Relaxed crystal structures

Hg3In2Se6 (R3), relaxed in r2SCAN+rVV10:
{"group": "R3", "cell": {"a": 7.307, "c": 20.581}, "sites": [["Hg", "9b", 0.0032, 0.297, 0], ["In", "3a", 0, 0, 0.1659], ["In", "3a", 0, 0, 0.4978], ["Se", "3a", 0, 0, 0.2917], ["Se", "3a", 0, 0, 0.624], ["Se", "3a", 0, 0, 0.9318], ["Se", "9b", 0.0016, 0.3164, 0.7936]]}

In4HfSe8 (R3m), relaxed in r2SCAN+rVV10:
{"group": "R3m", "cell": {"a": 7.874, "c": 19.233}, "sites": [["In", "3a", 0, 0, 0], ["In", "9b", 0.1542, 0.8458, 0.4625], ["Hf", "3a", 0, 0, 0.6096], ["Se", "3a", 0, 0, 0.3777], ["Se", "3a", 0, 0, 0.8641], ["Se", "9b", 0.1515, 0.8485, 0.7091], ["Se", "9b", 0.1655, 0.8345, 0.2132]]}

In2TeSe2 (I41md), relaxed in r2SCAN+rVV10:
{"group": "I4_1md", "cell": {"a": 7.698, "c": 11.441}, "sites": [["In", "8b", 0, 0.2301, 0], ["Te", "4a", 0, 0, 0.5944], ["Se", "8b", 0, 0.2458, 0.2265]]}

In2TeSe2 (Cc), relaxed in r2SCAN+rVV10:
{"group": "Cc", "cell": {"a": 7.286, "b": 12.618, "c": 7.152, "beta": 109.11}, "sites": [["In", "4a", 0, 0.2495, 0], ["In", "4a", 0.013, 0.5838, 0.0009], ["Se", "4a", 0.3485, 0.9194, 0.112], ["Se", "4a", 0.3847, 0.2615, 0.1104], ["Te", "4a", 0.4051, 0.573, 0.168]]}
